Relaxed structures from a DFT study of interstitial H near the interface of SiO2 on Si0.75Ge0.25(001) strained to Si

They can include metastable forms and reference structures, such as a clean host or a free molecule. Learned potentials proposed many of the starting structures, and made any amorphous part.

A periodic cell (Ge20H7O69Si113, charge -1), relaxed in r2SCAN:
209
Lattice="10.8886 0 0 0 10.8886 0 0.5327 0.1803 30.2467" pbc="T T T"
Si 1.494 7.659 0.186
O 3.122 8.03 0.186
O 8.377 2.719 0.292
Si 1.297 1.315 0.733
Si 4.354 4.156 0.694
Si 4.056 9.299 0.658
Si 7.271 1.591 0.772
Si 7.481 7.379 0.792
Si 9.154 9.118 0.779
Si 9.492 3.794 0.867
Si 2.702 5.493 1.76
Si 5.685 2.777 2.044
Si 8.348 5.519 1.993
Si 0.102 8.177 1.982
Si 5.633 8.185 2.014
Si 2.835 10.89 1.95
Si 8.293 10.86 2.106
Si 0.096 2.633 2.225
Si 4.177 6.714 3.215
Si 4.236 1.375 3.313
Si 1.605 4.077 3.317
Si 1.489 9.526 3.342
Si 7.013 4.135 3.405
Si 9.744 6.773 3.402
Si 6.908 9.532 3.449
Si 9.639 1.277 3.52
Si 2.901 8.139 4.639
Si 2.907 2.726 4.721
Ge 5.539 5.445 4.732
Si 8.348 8.163 4.737
Si 8.332 2.744 4.786
Ge 0.194 5.365 4.763
Ge 0.15 10.808 4.838
Ge 5.528 10.889 4.793
Ge 1.56 6.819 6.13
Ge 6.966 6.814 6.146
Si 4.171 9.472 6.137
Ge 1.549 1.37 6.16
Ge 6.948 1.396 6.178
Si 9.692 4.042 6.184
Si 4.222 4.058 6.155
Si 9.647 9.466 6.205
Si 2.892 5.426 7.538
Si 8.328 5.411 7.525
Si 0.146 8.136 7.541
Si 5.565 8.173 7.527
Si 2.866 10.843 7.538
Si 8.312 10.871 7.549
Si 0.15 2.702 7.562
Si 5.572 2.743 7.557
Si 4.204 1.362 8.872
Si 9.658 1.352 8.923
Si 1.534 4.053 8.895
Si 6.974 4.066 8.907
Si 4.224 6.811 8.912
Si 9.672 6.775 8.885
Si 1.503 9.492 8.901
Si 6.933 9.517 8.895
Si 8.312 8.146 10.222
Si 2.9 2.721 10.272
Si 8.32 2.728 10.3
Ge 5.592 5.42 10.294
Ge 11.022 5.385 10.276
Si 2.872 8.177 10.286
Ge 11.013 10.84 10.301
Ge 5.541 10.892 10.273
Si 9.609 9.456 11.649
Ge 1.548 1.357 11.684
Ge 6.905 1.399 11.707
Si 9.673 4.049 11.712
Si 4.234 4.051 11.697
Ge 1.528 6.774 11.682
Ge 6.991 6.816 11.701
Si 4.182 9.551 11.69
Si 10.946 8.087 13.013
Si 5.569 8.22 13.005
Si 8.237 10.807 12.992
Si 11.054 2.703 13.056
Si 2.925 5.413 13.075
Si 8.347 5.417 13.103
Si 2.871 10.889 13.14
Si 5.549 2.767 13.166
Si 9.617 1.274 14.256
Si 1.425 9.418 14.319
Si 1.566 4.042 14.418
Si 4.276 6.871 14.378
Si 6.89 9.513 14.435
Si 6.986 4.121 14.51
Si 9.655 6.787 14.508
Si 4.194 1.407 14.566
Si 10.904 10.737 15.593
Si 8.383 2.636 15.707
Si 2.807 8.142 15.703
Ge 11.099 5.398 15.825
Si 8.275 8.204 15.815
Ge 5.776 5.726 15.852
Ge 5.588 10.905 15.91
Si 3.034 2.959 15.955
O 1.079 0.872 16.313
Si 10.083 3.605 16.988
Si 4.214 4.59 17.093
Si 1.819 6.562 17.133
Si 3.956 9.602 17.088
Si 9.422 9.744 17.101
Si 7.306 1.149 17.158
Si 0.816 1.995 17.45
O 2.325 2.61 17.457
Ge 6.934 7.174 17.512
O 3.033 5.594 17.663
O 8.375 10.893 17.663
H 3.028 10.527 17.797
O 5.021 3.971 18.366
H 9.653 3.971 18.35
O 10.001 8.96 18.426
O 6.811 2.003 18.46
O 1.108 7.203 18.453
Si 5.324 8.56 18.614
O 11.206 1.205 18.774
Si 6.326 3.399 19.119
O 7.552 4.47 19.163
O 9.591 6.414 19.205
Si 10.635 7.667 19.18
Si 8.006 6.027 19.389
O 5.907 9.86 19.457
O 4.726 7.538 19.763
Si 10.913 1.246 20.358
O 5.855 3.102 20.621
O 9.32 1.19 20.711
O 11.039 8.141 20.673
O 0.661 2.617 20.897
O 4.624 0.801 21.03
O 7.733 6.338 20.973
Si 5.615 10.418 20.955
O 0.689 10.787 20.983
O 3.252 3 21.206
Si 4.537 7.677 21.372
Si 4.7 2.361 21.468
O 1.579 4.979 21.645
Si 10.917 9.448 21.62
O 7.02 10.906 21.557
O 3.014 7.282 21.737
Si 8.575 0.266 21.83
Si 1.781 3.36 21.788
O 4.913 9.206 21.782
O 9.332 9.723 21.85
O 5.497 6.673 22.186
Si 6.997 6.124 22.409
Si 2.305 6.09 22.574
O 6.972 4.565 22.868
O 5.165 2.566 23.006
O 0.757 9.18 23.025
O 8.708 0.983 23.261
O 1.548 2.813 23.286
O 3.446 5.281 23.384
O 7.675 6.993 23.593
O 1.291 6.705 23.66
Si 6.176 3.527 23.84
H 1.999 3.217 24.037
Si 0.628 8.076 24.198
O 9.979 7.769 24.491
Si 8.05 1.209 24.715
O 7.172 2.569 24.67
O 5.331 4.406 24.904
Si 3.889 5.127 24.926
Si 8.542 7.239 24.942
O 7.135 10.802 25.103
O 2.743 4.148 25.539
O 1.336 8.616 25.522
O 3.976 6.575 25.626
O 9.281 1.43 25.729
O 8.675 5.83 25.737
O 7.912 8.388 25.899
O 5.395 8.841 25.972
H 2.827 10.603 26.006
Si 6.84 9.58 26.146
O 0.728 2.638 26.383
Si 2.108 9.495 26.643
Si 4.49 7.689 26.699
Si 1.999 3.528 26.844
Si 10.104 2.235 26.862
O 9.312 3.621 27.166
Si 8.916 5.197 27.215
O 3.2 8.466 27.311
O 3.081 2.612 27.615
O 6.923 10.247 27.621
O 5.206 4.203 27.668
O 1.551 4.768 27.75
O 1.027 10.119 27.671
O 5.359 6.874 27.802
O 10.126 6.027 27.918
O 5.365 1.494 27.992
O 7.543 5.366 28.039
O 10.226 1.216 28.11
Si 4.535 2.852 28.292
Si 5.968 5.473 28.367
Si 6.191 0.296 28.727
Si 0.553 5.543 28.754
Si 10.983 10.831 28.797
O 1.4 6.748 29.364
O 9.937 9.766 29.437
H 7.714 7.313 29.608
O 5.196 10.24 29.579
O 7.287 1.009 29.664
H 1.617 9.083 29.741
O 10.918 4.487 29.849
O 4.42 3.144 29.873
O 5.757 5.376 29.969
O 0.912 0.505 30.058
H 2.396 2.476 30.058

A periodic cell (Ge20H7O69Si113, charge -1), relaxed in r2SCAN:
209
Lattice="10.8886 0 0 0 10.8886 0 0.5327 0.1803 30.2467" pbc="T T T"
O 8.383 2.779 0.212
O 2.881 8.23 0.212
Si 4.381 4.09 0.629
Si 1.716 7.117 0.623
Si 1.284 1.29 0.684
Si 7.336 1.616 0.724
Si 9.498 3.925 0.71
Si 3.987 9.361 0.662
Si 7.468 7.379 0.773
Si 9.164 9.096 0.758
Si 2.853 5.436 1.875
Si 2.839 0.074 1.969
Si 5.721 2.777 2.022
Si 8.335 5.539 1.984
Si 0.131 8.214 1.976
Si 5.621 8.235 1.962
Si 0.069 2.7 2.091
Si 8.341 10.886 2.079
Si 4.242 1.431 3.311
Si 1.521 4.095 3.312
Si 4.242 6.799 3.271
Si 1.486 9.584 3.344
Si 7.007 4.173 3.391
Si 9.717 6.829 3.378
Si 6.897 9.594 3.404
Si 9.668 1.345 3.468
Si 2.89 8.197 4.649
Si 2.9 2.788 4.701
Si 8.328 8.22 4.711
Ge 5.528 0.045 4.781
Si 8.335 2.78 4.756
Ge 0.157 5.43 4.756
Ge 5.558 5.468 4.754
Ge 0.145 10.873 4.822
Ge 1.547 1.422 6.147
Ge 1.553 6.856 6.123
Ge 6.972 6.866 6.143
Si 4.175 9.521 6.135
Ge 6.955 1.434 6.161
Si 4.207 4.104 6.157
Si 9.678 4.079 6.172
Si 9.637 9.519 6.18
Si 5.568 2.777 7.541
Si 2.881 5.468 7.54
Si 8.323 5.45 7.519
Si 0.134 8.181 7.521
Si 5.561 8.212 7.525
Si 2.864 10.893 7.528
Si 8.307 10.909 7.541
Si 0.143 2.746 7.552
Si 4.204 1.4 8.867
Si 9.653 1.389 8.914
Si 1.526 4.089 8.893
Si 6.965 4.103 8.896
Si 4.218 6.849 8.908
Si 9.669 6.815 8.876
Si 1.494 9.533 8.885
Si 6.931 9.554 8.891
Si 8.306 8.178 10.218
Si 2.894 2.754 10.267
Si 8.311 2.762 10.291
Ge 11.013 5.422 10.271
Ge 5.582 5.452 10.29
Si 2.861 8.215 10.275
Ge 5.536 10.925 10.27
Ge 11.005 10.873 10.293
Si 9.604 9.485 11.647
Ge 1.542 1.384 11.677
Ge 6.902 1.429 11.705
Si 4.228 4.08 11.695
Si 9.664 4.079 11.704
Ge 1.522 6.806 11.677
Ge 6.985 6.844 11.696
Si 4.174 9.581 11.683
Si 11.044 2.727 13.048
Si 10.939 8.112 13.012
Si 5.56 8.244 12.998
Si 8.231 10.832 12.992
Si 2.916 5.44 13.071
Si 8.338 5.44 13.099
Si 2.862 10.914 13.135
Si 5.542 2.79 13.166
Si 9.612 1.298 14.258
Si 1.42 9.442 14.318
Si 1.557 4.062 14.41
Si 4.27 6.894 14.375
Si 6.882 9.533 14.431
Si 6.98 4.142 14.509
Si 9.647 6.806 14.505
Si 4.186 1.425 14.565
Si 10.895 10.755 15.595
Si 8.373 2.655 15.711
Si 2.8 8.162 15.702
Ge 11.088 5.409 15.821
Ge 5.768 5.744 15.848
Si 8.261 8.217 15.813
Si 3.021 2.975 15.95
Ge 5.576 10.916 15.91
O 1.069 0.881 16.325
Si 10.078 3.615 16.993
Si 4.204 4.604 17.085
Si 1.809 6.576 17.124
Si 3.952 9.61 17.1
Si 9.411 9.754 17.097
Si 7.294 1.161 17.157
Si 0.81 2.003 17.466
O 2.316 2.627 17.453
Ge 6.927 7.18 17.516
O 3.025 5.611 17.652
O 8.367 10.906 17.656
H 3.023 10.539 17.801
O 5.008 3.977 18.353
H 9.651 3.991 18.352
O 1.094 7.211 18.441
O 9.988 8.963 18.416
O 6.788 2.004 18.459
Si 5.321 8.56 18.627
O 11.211 1.215 18.793
Si 6.308 3.404 19.117
O 7.54 4.466 19.139
O 9.577 6.414 19.189
Si 10.62 7.669 19.173
Si 7.997 6.019 19.392
O 5.911 9.86 19.462
O 4.738 7.534 19.776
Si 10.912 1.24 20.381
O 5.835 3.118 20.617
O 9.316 1.194 20.722
O 11.024 8.133 20.664
O 0.668 2.605 20.924
O 4.613 0.806 21.008
O 7.732 6.3 20.978
Si 5.607 10.425 20.958
O 0.669 10.769 20.998
O 3.249 3 21.249
Si 4.55 7.671 21.39
Si 4.7 2.357 21.479
Si 10.884 9.427 21.625
O 7.004 10.93 21.562
O 1.567 4.973 21.686
Si 8.565 0.263 21.834
Si 1.775 3.354 21.83
O 3.035 7.251 21.752
O 4.906 9.21 21.782
O 9.296 9.706 21.818
O 5.52 6.686 22.21
Si 7.012 6.112 22.432
Si 2.327 6.07 22.609
O 6.959 4.56 22.908
O 5.203 2.521 23.006
O 0.689 9.141 23.037
O 8.722 0.952 23.273
O 1.53 2.797 23.319
O 3.453 5.225 23.403
O 7.733 6.991 23.579
O 1.352 6.713 23.709
Si 6.184 3.492 23.868
H 1.917 3.223 24.093
Si 0.644 8.062 24.243
O 10.028 7.671 24.595
Si 8.07 1.173 24.734
O 7.199 2.539 24.686
O 5.298 4.318 24.936
Si 3.875 5.083 24.957
Si 8.558 7.172 24.972
O 7.151 10.768 25.118
O 1.379 8.714 25.497
O 2.693 4.19 25.618
O 4.026 6.556 25.592
O 8.574 5.736 25.72
O 9.298 1.343 25.759
O 7.937 8.345 25.913
O 5.425 8.813 25.939
Si 6.867 9.537 26.149
H 2.839 10.648 26.149
O 0.749 2.567 26.323
Si 4.523 7.663 26.667
Si 2.152 9.473 26.695
Si 10.143 2.185 26.854
Si 2.007 3.429 26.893
O 9.32 3.547 27.144
Si 8.887 5.119 27.208
H 1.232 6.57 27.331
O 3.261 8.442 27.305
O 3.145 2.437 27.498
O 5.118 4.188 27.65
O 6.931 10.184 27.64
O 5.394 6.854 27.776
O 1.1 9.977 27.818
O 10.008 6.005 27.899
O 5.459 1.492 27.987
O 7.495 5.216 28.027
O 10.328 1.178 28.122
O 1.566 4.4 28.056
Si 4.53 2.79 28.244
Si 5.942 5.427 28.321
Si 0.688 5.765 28.484
Si 6.216 0.262 28.727
Si 11.008 10.768 28.825
O 9.906 9.73 29.419
O 1.481 6.762 29.578
H 7.709 7.298 29.59
O 5.163 10.254 29.576
O 7.319 0.949 29.683
O 4.385 3.093 29.84
O 10.866 4.807 29.816
H 2.333 2.34 29.876
O 5.709 5.362 29.931
O 0.907 0.338 30.161

A periodic cell (Ge20H7O69Si113, net moment 1 μB), relaxed in r2SCAN:
209
Lattice="10.8886 0 0 0 10.8886 0 0.5327 0.1803 30.2467" pbc="T T T"
O 8.311 2.678 0.249
O 2.811 8.147 0.154
Si 1.163 1.097 0.643
Si 4.367 4.102 0.642
Si 1.653 7.067 0.627
Si 3.93 9.262 0.646
Si 7.242 1.541 0.785
Si 9.433 3.743 0.833
Si 7.435 7.304 0.857
Si 9.11 8.957 1.083
Si 2.802 5.385 1.878
Si 5.644 2.728 2.048
Si 8.313 5.443 2.02
Si 5.554 8.161 1.984
Si 2.764 10.847 1.952
Si 0.056 2.543 2.126
Si 0.124 8.105 2.084
Si 8.264 10.83 2.146
Si 4.162 1.351 3.303
Si 1.487 4.006 3.315
Si 4.184 6.739 3.299
Si 6.969 4.086 3.422
Si 9.685 6.722 3.435
Si 1.472 9.5 3.407
Si 6.829 9.514 3.438
Si 9.618 1.257 3.528
Si 2.859 2.712 4.715
Si 2.864 8.12 4.707
Si 8.284 8.145 4.726
Si 8.294 2.708 4.8
Ge 0.127 5.318 4.792
Ge 5.522 5.404 4.767
Ge 5.457 10.87 4.792
Ge 0.108 10.789 4.863
Ge 1.508 1.359 6.171
Ge 6.902 1.357 6.179
Si 4.174 4.034 6.168
Si 9.641 4 6.217
Ge 1.513 6.771 6.151
Ge 6.934 6.803 6.167
Si 9.593 9.437 6.206
Si 4.138 9.462 6.178
Si 8.292 5.394 7.543
Si 10.99 8.112 7.544
Si 5.538 2.719 7.56
Si 11.002 2.679 7.587
Si 2.858 5.402 7.561
Si 5.536 8.157 7.552
Si 2.829 10.839 7.558
Si 8.273 10.845 7.558
Si 4.175 1.35 8.889
Si 9.621 1.327 8.935
Si 1.501 4.032 8.916
Si 6.936 4.049 8.915
Si 4.193 6.794 8.926
Si 9.639 6.759 8.901
Si 1.461 9.477 8.904
Si 6.906 9.5 8.917
Si 8.288 8.133 10.241
Si 2.875 2.709 10.29
Si 8.291 2.718 10.307
Ge 5.565 5.41 10.308
Ge 10.996 5.376 10.289
Si 2.842 8.171 10.29
Ge 10.982 10.824 10.315
Ge 5.517 10.883 10.287
Ge 1.523 1.343 11.695
Ge 6.882 1.394 11.718
Si 4.21 4.044 11.711
Si 9.647 4.039 11.721
Ge 1.506 6.768 11.69
Ge 6.968 6.805 11.715
Si 9.586 9.444 11.668
Si 4.157 9.542 11.698
Si 10.934 8.082 13.025
Si 5.553 8.219 13.014
Si 8.218 10.807 13.001
Si 11.036 2.7 13.064
Si 2.907 5.414 13.085
Si 8.332 5.412 13.115
Si 5.534 2.767 13.177
Si 2.854 10.884 13.151
Si 9.601 1.273 14.264
Si 1.414 9.413 14.331
Si 1.55 4.044 14.426
Si 4.265 6.87 14.386
Si 6.875 9.518 14.444
Si 6.972 4.122 14.523
Si 9.645 6.784 14.517
Si 4.181 1.407 14.572
Si 10.899 10.745 15.599
Si 8.377 2.642 15.715
Si 2.807 8.148 15.713
Ge 11.092 5.404 15.839
Si 8.28 8.22 15.813
Ge 5.772 5.738 15.861
Ge 5.581 10.916 15.92
Si 3.032 2.968 15.956
O 1.078 0.888 16.298
Si 10.079 3.608 16.998
Si 4.213 4.597 17.1
Si 1.821 6.569 17.14
Si 3.951 9.615 17.099
Si 9.423 9.758 17.111
Si 7.303 1.162 17.171
Si 0.819 2.001 17.448
O 2.327 2.616 17.458
Ge 6.941 7.197 17.505
O 3.029 5.595 17.671
O 8.369 10.901 17.67
H 3.017 10.537 17.803
O 5.025 3.976 18.369
H 9.65 3.965 18.362
O 10.005 8.978 18.435
O 6.822 2.023 18.474
O 1.123 7.227 18.456
Si 5.348 8.595 18.614
O 11.218 1.203 18.769
Si 6.34 3.427 19.121
O 7.56 4.505 19.152
O 9.61 6.429 19.192
Si 10.649 7.686 19.184
Si 8.023 6.058 19.375
O 5.934 9.896 19.455
O 4.77 7.565 19.763
Si 10.955 1.256 20.358
O 5.886 3.153 20.632
O 9.366 1.206 20.732
O 11.056 8.156 20.679
O 0.717 2.629 20.877
O 4.682 0.842 21.047
O 7.759 6.392 20.957
Si 5.659 10.45 20.959
O 0.736 10.799 20.982
O 3.296 3.03 21.254
Si 4.573 7.713 21.368
Si 4.752 2.399 21.491
Si 10.969 9.463 21.629
O 7.072 10.907 21.57
O 1.597 5.006 21.65
O 3.048 7.309 21.716
Si 8.623 0.282 21.85
Si 1.809 3.386 21.79
O 4.941 9.242 21.779
O 9.392 9.748 21.899
O 5.533 6.721 22.195
Si 7.039 6.184 22.398
Si 2.36 6.111 22.556
O 7.038 4.626 22.862
O 5.255 2.596 23.021
O 0.84 9.19 23.02
O 8.751 1.011 23.279
O 1.541 2.844 23.286
O 3.525 5.279 23.314
O 7.71 7.066 23.582
O 1.414 6.733 23.704
Si 6.257 3.582 23.834
H 1.952 3.275 24.041
Si 0.705 8.098 24.2
O 10.056 7.753 24.447
Si 8.121 1.285 24.731
O 7.272 2.659 24.683
O 5.403 4.454 24.898
Si 3.983 5.209 24.853
Si 8.599 7.31 24.912
O 7.182 10.914 25.175
O 4.115 6.684 25.482
O 2.813 4.344 25.556
O 1.333 8.675 25.557
O 9.362 1.485 25.752
O 8.673 5.925 25.753
H 3.018 10.544 25.813
O 8.031 8.499 25.866
O 5.503 8.883 25.976
Si 6.925 9.642 26.15
O 0.772 2.881 26.202
Si 4.59 7.708 26.64
Si 2.268 9.533 26.565
Si 10.214 2.396 26.774
Si 2.047 3.673 26.801
O 9.354 3.718 27.126
Si 8.95 5.284 27.211
O 3.299 8.465 27.256
O 3.087 2.665 27.519
O 5.3 4.133 27.672
O 6.979 10.242 27.674
O 1.395 10.293 27.693
O 1.607 4.83 27.827
O 5.389 6.829 27.752
O 10.169 6.103 27.923
O 5.299 1.436 28.036
O 10.554 1.479 28.062
O 7.594 5.395 28.077
Si 4.511 2.834 28.262
Si 6.008 5.445 28.34
H 8.949 10.142 28.401
O 9.858 9.838 28.503
Si 11.071 10.911 28.567
Si 6.127 0.237 28.754
Si 0.545 5.569 28.794
O 1.349 6.75 29.545
O 5.122 10.143 29.553
O 7.223 0.923 29.712
H 7.737 7.299 29.653
H 2.277 2.104 29.825
O 4.293 3.158 29.839
O 10.855 4.483 29.832
O 5.736 5.356 29.943
O 0.694 0.208 30.102

A periodic cell (Ge20H7O69Si113, charge -1), relaxed in r2SCAN:
209
Lattice="10.8886 0 0 0 10.8886 0 0.5327 0.1803 30.2467" pbc="T T T"
O 2.789 8.157 0.17
O 8.289 2.684 0.252
Si 1.181 1.106 0.624
Si 4.359 4.114 0.643
Si 1.615 7.097 0.656
Si 3.913 9.265 0.667
Si 7.232 1.533 0.793
Si 9.409 3.743 0.847
Si 7.433 7.322 0.903
Si 9.102 8.991 0.865
Si 2.772 5.387 1.877
Si 8.289 5.437 2.041
Si 5.526 8.153 2.001
Si 2.745 10.85 1.969
Si 10.909 2.51 2.119
Si 5.633 2.734 2.054
Si 0.037 8.145 2.054
Si 8.258 10.776 2.106
Si 4.145 1.359 3.309
Si 1.458 3.987 3.302
Si 4.151 6.739 3.305
Si 6.952 4.082 3.437
Si 9.675 6.728 3.423
Si 1.428 9.489 3.393
Si 6.808 9.524 3.423
Si 9.566 1.231 3.512
Si 2.835 2.713 4.714
Si 2.825 8.117 4.703
Si 8.264 8.148 4.704
Si 8.268 2.694 4.801
Ge 0.097 5.305 4.777
Ge 5.497 5.405 4.768
Ge 5.431 10.861 4.788
Ge 10.967 10.787 4.853
Ge 1.482 6.758 6.143
Ge 6.874 1.347 6.179
Ge 1.48 1.355 6.164
Si 4.15 4.034 6.167
Si 9.618 3.99 6.212
Ge 6.916 6.809 6.155
Si 9.567 9.432 6.197
Si 4.106 9.458 6.173
Si 8.269 5.393 7.531
Si 10.963 8.106 7.535
Si 5.513 8.156 7.543
Si 5.515 2.715 7.556
Si 10.979 2.674 7.584
Si 2.833 5.401 7.558
Si 2.801 10.836 7.552
Si 8.249 10.838 7.554
Si 4.149 1.346 8.883
Si 9.599 1.321 8.93
Si 1.479 4.028 8.911
Si 6.914 4.048 8.907
Si 4.172 6.793 8.919
Si 9.613 6.756 8.894
Si 1.436 9.472 8.896
Si 6.883 9.494 8.913
Si 8.265 8.129 10.239
Si 2.853 2.707 10.286
Si 8.272 2.717 10.299
Ge 5.544 5.408 10.302
Ge 10.974 5.374 10.282
Si 2.822 8.171 10.282
Ge 10.958 10.818 10.31
Ge 5.495 10.881 10.28
Ge 1.501 1.339 11.689
Ge 6.862 1.393 11.71
Si 4.19 4.042 11.707
Si 9.628 4.037 11.715
Ge 1.487 6.766 11.681
Ge 6.947 6.802 11.713
Si 9.564 9.44 11.666
Si 4.136 9.541 11.693
Si 10.917 8.08 13.02
Si 5.535 8.219 13.009
Si 8.198 10.807 12.996
Si 11.018 2.699 13.058
Si 2.889 5.414 13.079
Si 8.314 5.41 13.111
Si 2.835 10.883 13.146
Si 5.517 2.765 13.172
Si 9.583 1.272 14.257
Si 1.397 9.41 14.327
Si 1.533 4.044 14.421
Si 4.249 6.87 14.381
Si 6.856 9.519 14.44
Si 6.956 4.121 14.519
Si 9.63 6.782 14.511
Si 4.165 1.406 14.567
Si 10.884 10.746 15.591
Si 8.361 2.64 15.712
Si 2.793 8.147 15.71
Ge 11.076 5.403 15.837
Si 8.268 8.223 15.805
Si 3.02 2.97 15.947
Ge 5.76 5.742 15.857
Ge 5.563 10.917 15.921
O 1.067 0.89 16.286
Si 10.065 3.605 16.994
Si 4.201 4.599 17.094
Si 1.809 6.568 17.134
Si 3.937 9.61 17.102
Si 9.41 9.762 17.104
Si 7.288 1.163 17.169
Si 0.809 2.001 17.437
O 2.316 2.617 17.45
Ge 6.934 7.203 17.5
O 3.016 5.594 17.669
O 8.355 10.902 17.668
H 3.001 10.529 17.809
O 5.013 3.976 18.364
H 9.638 3.956 18.362
O 1.115 7.231 18.45
O 9.994 8.98 18.427
O 6.814 2.029 18.474
Si 5.345 8.599 18.613
O 11.215 1.198 18.757
Si 6.331 3.434 19.117
O 7.549 4.514 19.145
O 9.604 6.43 19.18
Si 10.64 7.69 19.176
Si 8.016 6.067 19.372
O 5.925 9.907 19.449
O 4.792 7.563 19.768
Si 10.962 1.256 20.348
O 5.882 3.168 20.63
O 9.375 1.207 20.721
O 11.047 8.16 20.669
O 0.735 2.63 20.856
O 7.766 6.402 20.955
Si 5.664 10.456 20.959
O 0.744 10.799 20.968
O 4.695 0.852 21.057
O 3.302 3.029 21.275
Si 4.589 7.714 21.373
Si 4.763 2.409 21.504
Si 10.977 9.465 21.625
O 7.085 10.902 21.558
O 1.596 5.002 21.669
O 3.065 7.295 21.704
Si 8.633 0.292 21.85
Si 1.809 3.381 21.798
O 4.941 9.249 21.775
O 9.406 9.759 21.908
O 5.556 6.738 22.209
Si 7.064 6.202 22.41
Si 2.382 6.105 22.562
O 7.063 4.64 22.86
O 5.284 2.606 23.026
O 0.867 9.186 23
O 8.757 1.04 23.264
O 1.519 2.814 23.277
O 3.55 5.263 23.302
O 7.746 7.085 23.582
O 1.459 6.744 23.715
Si 6.286 3.595 23.84
H 1.839 3.253 24.069
Si 0.74 8.111 24.202
O 10.097 7.74 24.434
Si 8.162 1.306 24.736
O 7.3 2.675 24.687
Si 4.012 5.231 24.845
O 5.429 4.471 24.895
Si 8.636 7.329 24.92
O 7.243 10.932 25.187
O 4.149 6.722 25.425
O 1.368 8.723 25.539
H 3.198 10.461 25.525
O 2.843 4.406 25.579
O 9.424 1.529 25.716
O 8.685 5.94 25.753
O 8.104 8.528 25.869
O 5.591 8.856 25.896
O 0.788 2.978 26.128
Si 6.98 9.656 26.164
Si 2.403 9.616 26.423
Si 4.646 7.732 26.591
Si 10.261 2.446 26.745
Si 2.055 3.725 26.803
O 9.368 3.741 27.116
Si 8.951 5.301 27.217
O 3.377 8.539 27.185
O 3.072 2.699 27.521
O 1.658 10.587 27.471
O 5.3 4.132 27.662
O 5.394 6.827 27.714
O 6.912 10.235 27.673
O 1.59 4.855 27.844
O 10.157 6.125 27.936
O 5.261 1.426 28.023
O 10.679 1.558 28.018
O 7.587 5.394 28.067
O 10.152 9.848 28.123
Si 4.505 2.836 28.26
Si 6.002 5.448 28.332
Si 11.267 10.971 28.405
Si 6.105 0.24 28.759
Si 0.528 5.591 28.818
H 9.751 9.474 28.95
O 1.34 6.768 29.558
O 5.104 10.157 29.582
O 7.17 0.97 29.712
H 7.654 7.23 29.727
O 4.309 3.161 29.836
H 2.308 2.212 29.901
O 10.831 4.506 29.852
O 5.709 5.371 29.929
O 0.848 0.203 29.961
